Relaxed structures: R-3m PtTe(0001) on P6/mmm SrPd5(10-10)

7 cells of PtTe(0001) on 4 of SrPd5(10-10), with [5-4-10] along [1-216]; the film is strained by +2.8% and −3.2% in the plane and +0.7% along its normal. The learned potential PET-MAD placed the film on the substrate, for up to three pairs of terminations. DFT then relaxed up to 6 Å on each side of the interface, with the rest of the substrate held and the rest of the film rigid, and the same atoms of each slab alone.

The interface (60 Pd, 28 Pt, 12 Sr and 28 Te atoms), relaxed in r2SCAN+rVV10:
128
Lattice="8.7808 5.3874 0 -8.7808 5.3874 0 0 0 38.4" pbc="T T F"
Pd -6.586 5.386 6.837
Pd -2.196 5.386 6.837
Pd 2.195 5.386 6.837
Pd 6.585 5.386 6.837
Sr -4.389 2.695 6.982
Sr 0.002 2.695 6.982
Sr 4.392 2.695 6.982
Sr 0.002 8.082 6.982
Pd -8.78 5.387 8.389
Pd -4.39 5.387 8.389
Pd 0.001 5.387 8.389
Pd 4.391 5.387 8.389
Pd -2.195 1.347 9.164
Pd 2.196 1.347 9.164
Pd -2.193 4.037 9.162
Pd 2.197 4.037 9.162
Pd -2.195 6.734 9.164
Pd 2.196 6.734 9.164
Pd -2.193 9.425 9.162
Pd 2.197 9.425 9.162
Pd -4.39 2.694 9.978
Pd 0.001 2.694 9.978
Pd 4.391 2.694 9.978
Pd 0.001 8.081 9.978
Sr 0.002 0.002 11.501
Pd -2.196 2.692 11.495
Pd 2.194 2.692 11.495
Sr -4.388 5.389 11.501
Sr 0.003 5.389 11.501
Sr 4.393 5.389 11.501
Pd -2.196 8.079 11.495
Pd 2.194 8.079 11.495
Pd -4.39 2.694 13.037
Pd 0 2.694 13.037
Pd 4.39 2.694 13.037
Pd 0 8.081 13.037
Pd -2.195 1.347 13.815
Pd 2.195 1.347 13.815
Pd -6.586 4.041 13.815
Pd -2.195 4.04 13.815
Pd 2.195 4.04 13.815
Pd 6.586 4.041 13.815
Pd -2.195 6.734 13.815
Pd 2.195 6.734 13.815
Pd 0.002 5.4 14.535
Pd 0.001 10.772 14.537
Pd 4.393 5.386 14.646
Pd -4.396 5.376 14.671
Sr -0.008 2.705 16.107
Pd -2.13 5.292 16.126
Pd 2.122 5.341 16.141
Pd -6.661 5.463 16.148
Pd 6.682 5.465 16.14
Sr -4.365 8.059 16.125
Sr 0.028 8.092 16.143
Sr 4.355 8.076 16.169
Pd 4.416 5.311 17.547
Pd -4.396 5.395 17.671
Pd 0.063 5.311 17.933
Pd -0.038 0.146 17.977
Pd -2.149 6.794 18.238
Pd 2.092 9.392 18.325
Pd 6.61 4.08 18.392
Pd 2.322 6.711 18.415
Pd 2.325 4.01 18.479
Pd 6.416 6.794 18.49
Pd -2.23 4.134 18.587
Pd -6.505 6.674 18.64
Pd 0.013 2.705 19.107
Pd 0.008 7.918 19.216
Pd -4.22 7.943 19.314
Pd -4.514 3.02 19.383
Te -4.443 5.483 20.609
Te 0.619 0.738 20.744
Te -0.67 4.672 20.729
Te 2.014 7.802 20.838
Te -1.934 8.537 20.836
Te 3.066 3.914 20.957
Te 5.704 6.936 20.972
Pt 0.934 3.028 22.1
Pt -2.791 3.895 22.072
Pt -6.471 4.654 22.141
Pt -0.234 6.902 22.065
Pt 7.316 5.318 22.179
Pt 3.535 6.133 22.192
Pt -4.021 7.67 22.201
Pt -1.164 2.245 23.583
Pt -4.861 3.031 23.626
Pt 1.354 5.32 23.583
Pt -2.351 6.11 23.588
Pt -6.16 6.902 23.61
Pt 0.186 9.138 23.601
Pt 5.165 4.549 23.669
Te 0.492 0.662 24.808
Te -0.753 4.483 24.844
Te -4.485 5.308 24.808
Te 2.999 3.759 24.884
Te 5.521 6.811 24.9
Te 1.798 7.547 24.858
Te -1.946 8.348 24.868
Te 0.878 2.925 27.663
Te -2.885 3.695 27.663
Te -6.649 4.465 27.663
Te 7.15 5.234 27.663
Te 3.387 6.004 27.663
Te -0.377 6.774 27.663
Te -4.14 7.543 27.663
Pt -1.249 2.098 28.92
Pt 5.023 4.407 28.92
Pt 1.26 5.177 28.92
Pt -2.503 5.947 28.92
Pt -6.266 6.716 28.92
Pt 3.769 8.255 28.92
Pt 0.006 9.025 28.92
Pt 0.397 0.517 30.41
Pt 2.905 3.596 30.41
Pt -0.858 4.365 30.41
Pt -4.621 5.135 30.41
Pt 5.414 6.674 30.41
Pt 1.651 7.444 30.41
Pt -2.112 8.213 30.41
Te 0.777 2.768 31.651
Te -2.986 3.538 31.651
Te -6.749 4.307 31.651
Te 7.049 5.077 31.651
Te 3.286 5.847 31.651
Te -0.477 6.616 31.651
Te -4.24 7.386 31.651

The strained slab of R-3m PtTe(0001) alone (28 Pt and 28 Te atoms), relaxed in r2SCAN+rVV10:
56
Lattice="8.7808 5.3874 0 -8.7808 5.3874 0 0 0 24" pbc="T T F"
Te 0.623 0.801 6.634
Te 3.132 3.88 6.634
Te -0.631 4.649 6.634
Te -4.394 5.419 6.634
Te 5.641 6.958 6.634
Te 1.878 7.728 6.634
Te -1.885 8.497 6.634
Pt 1.005 3.053 7.88
Pt -2.758 3.823 7.88
Pt -6.521 4.592 7.88
Pt 7.277 5.362 7.88
Pt 3.514 6.132 7.88
Pt -0.249 6.901 7.88
Pt -4.013 7.671 7.88
Pt -1.119 2.237 9.359
Pt -4.882 3.007 9.359
Pt 5.153 4.546 9.359
Pt 1.39 5.315 9.359
Pt -2.373 6.085 9.359
Pt -6.137 6.855 9.359
Pt 0.135 9.164 9.359
Te 0.519 0.639 10.621
Te 3.028 3.718 10.621
Te -0.735 4.487 10.621
Te -4.498 5.257 10.621
Te 5.537 6.796 10.621
Te 1.774 7.566 10.621
Te -1.99 8.335 10.621
Te 0.937 2.949 13.366
Te -2.826 3.719 13.366
Te -6.589 4.488 13.366
Te 7.209 5.258 13.366
Te 3.446 6.028 13.366
Te -0.317 6.797 13.366
Te -4.08 7.567 13.366
Pt -1.189 2.122 14.623
Pt 5.083 4.431 14.623
Pt 1.32 5.2 14.623
Pt -2.444 5.97 14.623
Pt -6.207 6.74 14.623
Pt 3.828 8.279 14.623
Pt 0.065 9.049 14.623
Pt 0.456 0.541 16.113
Pt 2.965 3.619 16.113
Pt -0.798 4.389 16.113
Pt -4.561 5.159 16.113
Pt 5.474 6.698 16.113
Pt 1.711 7.468 16.113
Pt -2.053 8.237 16.113
Te 0.837 2.792 17.354
Te -2.926 3.562 17.354
Te -6.689 4.331 17.354
Te 7.109 5.101 17.354
Te 3.346 5.87 17.354
Te -0.417 6.64 17.354
Te -4.181 7.41 17.354

The interface (60 Pd, 28 Pt, 12 Sr and 28 Te atoms), relaxed in r2SCAN+rVV10:
128
Lattice="8.7808 5.3874 0 -8.7808 5.3874 0 0 0 38.4" pbc="T T F"
Pd -4.39 5.384 6.629
Pd 0.001 5.384 6.629
Pd 4.391 5.384 6.629
Pd 0.001 10.771 6.629
Pd -6.583 4.053 7.222
Pd -2.192 4.053 7.222
Pd 2.198 4.053 7.222
Pd 6.588 4.053 7.222
Pd -6.584 6.715 7.226
Pd -2.193 6.715 7.226
Pd 2.197 6.715 7.226
Pd 6.587 6.715 7.226
Pd -4.388 2.691 7.857
Pd 0.002 2.691 7.857
Pd -4.388 8.079 7.857
Pd 0.002 8.079 7.857
Pd -2.195 2.693 9.537
Pd 2.195 2.693 9.537
Sr -4.396 5.388 9.548
Sr -0.005 5.388 9.548
Sr 4.385 5.388 9.548
Sr 8.775 5.388 9.548
Pd -2.195 8.08 9.537
Pd 2.195 8.08 9.537
Pd -4.39 2.693 11.088
Pd 0.001 2.692 11.088
Pd -4.39 8.08 11.088
Pd 0.001 8.08 11.088
Pd -2.195 1.347 11.855
Pd 2.195 1.347 11.855
Pd -6.586 4.041 11.855
Pd -2.195 4.04 11.855
Pd 2.195 4.04 11.855
Pd 6.586 4.041 11.855
Pd -2.195 6.734 11.855
Pd 2.195 6.734 11.855
Pd 0 0 12.633
Pd -4.39 5.387 12.633
Pd 0 5.387 12.633
Pd 4.39 5.387 12.633
Sr 0.004 2.697 14.18
Sr 4.39 2.693 14.171
Pd -6.586 5.394 14.174
Pd -2.193 5.369 14.173
Pd 2.197 5.37 14.172
Pd 6.59 5.402 14.178
Sr 0.004 8.082 14.152
Sr 4.397 8.071 14.182
Pd -8.772 5.382 15.663
Pd -4.391 5.378 15.651
Pd -0.003 5.408 15.678
Pd 4.4 5.371 15.676
Pd -2.199 4.034 16.542
Pd 2.201 4.055 16.541
Pd -6.566 6.74 16.545
Pd -2.213 6.726 16.515
Pd 2.208 6.727 16.492
Pd -2.178 9.429 16.518
Pd 2.196 9.414 16.523
Pd -2.18 1.345 16.555
Pd 0.022 2.693 17.248
Pd -0.009 8.05 17.21
Pd 4.41 2.714 17.251
Pd 4.375 8.075 17.274
Sr -8.617 5.353 18.625
Sr -4.425 5.402 18.612
Sr -0.101 5.371 18.671
Sr 4.523 5.395 18.661
Pd 2.066 7.947 18.942
Pd -2.175 2.713 18.973
Pd 2.252 2.78 18.979
Pd -2.143 8.082 18.952
Te -0.141 7.976 20.794
Te -1.615 1.025 21.043
Te 4.898 3.115 20.975
Te -2.568 4.58 21.075
Te -6.447 5.574 21.144
Te 3.417 7.216 21.08
Te 1.188 3.856 21.177
Pt 5.097 5.454 22.233
Pt 1.357 6.247 22.279
Pt -2.237 6.94 22.255
Pt 0.149 10.136 22.258
Pt -4.778 3.958 22.366
Pt 2.802 2.344 22.472
Pt -0.991 3.091 22.461
Pt 1.818 8.537 23.745
Pt -1.97 9.274 23.677
Pt -3.193 2.29 23.809
Pt 3.036 4.699 23.786
Pt -0.674 5.404 23.829
Pt 0.632 1.514 23.869
Pt -4.323 6.172 23.851
Te 4.693 3.12 25.025
Te 7.253 6.076 25.017
Te 3.429 6.941 25.042
Te -0.329 7.72 24.964
Te 0.943 3.811 25.115
Te -2.764 4.516 25.103
Te -6.457 5.336 25.073
Te 2.609 2.219 27.821
Te -1.154 2.988 27.821
Te -4.917 3.758 27.821
Te 5.118 5.297 27.821
Te 1.355 6.067 27.821
Te -2.408 6.837 27.821
Te 0.1 9.915 27.821
Pt 0.483 1.392 29.078
Pt -3.28 2.161 29.078
Pt 2.991 4.47 29.078
Pt -0.772 5.24 29.078
Pt -4.535 6.009 29.078
Pt 1.737 8.318 29.078
Pt -2.026 9.088 29.078
Pt 4.637 2.889 30.568
Pt 0.874 3.659 30.568
Pt -2.889 4.428 30.568
Pt -6.653 5.198 30.568
Pt 7.146 5.968 30.568
Pt 3.382 6.737 30.568
Pt -0.381 7.507 30.568
Te 2.509 2.061 31.809
Te -1.254 2.831 31.809
Te -5.018 3.601 31.809
Te 5.018 5.14 31.809
Te 1.254 5.91 31.809
Te -2.509 6.679 31.809
Te 0 9.758 31.809
